Relaxed crystal structures

Rb3NaMnCl6 (R-3m), relaxed in r2SCAN+U+rVV10:
{"group": "R-3m", "cell": {"a": 13.212, "c": 6.746}, "sites": [["Rb", "9d", 0.5, 0, 0.5], ["Na", "3b", 0, 0, 0.5], ["Mn", "3a", 0, 0, 0], ["Cl", "18h", 0.09, 0.91, 0.2274]]}

Rb2MnCl5 (P4/mmm), relaxed in r2SCAN:
{"group": "P4/mmm", "cell": {"a": 6.953, "c": 5.053}, "sites": [["Rb", "2e", 0, 0.5, 0.5], ["Mn", "1a", 0, 0, 0], ["Cl", "1b", 0, 0, 0.5], ["Cl", "4j", 0.2349, 0.2349, 0]]}

Mn5Cl8 (P-3m1), relaxed in r2SCAN+U+rVV10:
{"group": "P-3m1", "cell": {"a": 3.64, "c": 25.882}, "sites": [["Mn", "2d", "1/3", "2/3", 0.0461], ["Mn", "2d", "1/3", "2/3", 0.2729], ["Mn", "1b", 0, 0, 0.5], ["Cl", "2c", 0, 0, 0.1011], ["Cl", "2d", "1/3", "2/3", 0.7817], ["Cl", "2c", 0, 0, 0.3276], ["Cl", "2d", "1/3", "2/3", 0.4454]]}

Mn3Cl5 (P-3m1), relaxed in r2SCAN+U+rVV10:
{"group": "P-3m1", "cell": {"a": 3.649, "c": 31.372}, "sites": [["Mn", "2d", "1/3", "2/3", 0.0334], ["Mn", "2d", "1/3", "2/3", 0.2199], ["Mn", "2c", 0, 0, 0.4067], ["Cl", "2c", 0, 0, 0.0783], ["Cl", "2d", "1/3", "2/3", 0.8251], ["Cl", "2c", 0, 0, 0.2648], ["Cl", "2d", "1/3", "2/3", 0.3617], ["Cl", "2d", "1/3", "2/3", 0.5484]]}

MnCl (P21/m), relaxed in r2SCAN+U+rVV10:
{"group": "P2_1/m", "cell": {"a": 5.434, "b": 3.416, "c": 5.441, "beta": 119.23}, "sites": [["Mn", "2e", 0.1314, 0.25, 0.3924], ["Cl", "2e", 0.6777, 0.25, 0.8179]]}

Na4MnCl5 (Cmcm), relaxed in r2SCAN+U+rVV10:
{"group": "Cmcm", "cell": {"a": 5.468, "b": 41.069, "c": 3.844}, "sites": [["Mn", "4c", 0, 0.0268, 0.25], ["Cl", "4c", 0, 0.9241, 0.25], ["Na", "4c", 0, 0.1274, 0.25], ["Cl", "4c", 0, 0.8238, 0.25], ["Na", "4c", 0, 0.2251, 0.25], ["Cl", "4c", 0, 0.7262, 0.25], ["Na", "4c", 0, 0.3223, 0.25], ["Cl", "4c", 0, 0.6297, 0.25], ["Na", "4c", 0, 0.4194, 0.25], ["Cl", "4c", 0, 0.5373, 0.25]]}

Mn5Cl8 (C2/m), relaxed in r2SCAN+U+rVV10:
{"group": "C2/m", "cell": {"a": 6.375, "b": 3.59, "c": 25.867, "beta": 95.66}, "sites": [["Mn", "2a", 0, 0, 0], ["Mn", "4i", 0.0973, 0, 0.2282], ["Mn", "4i", 0.1964, 0, 0.4565], ["Cl", "4i", 0.2136, 0, 0.7168], ["Cl", "4i", 0.3108, 0, 0.9449], ["Cl", "4i", 0.408, 0, 0.1731], ["Cl", "4i", 0.495, 0, 0.599]]}
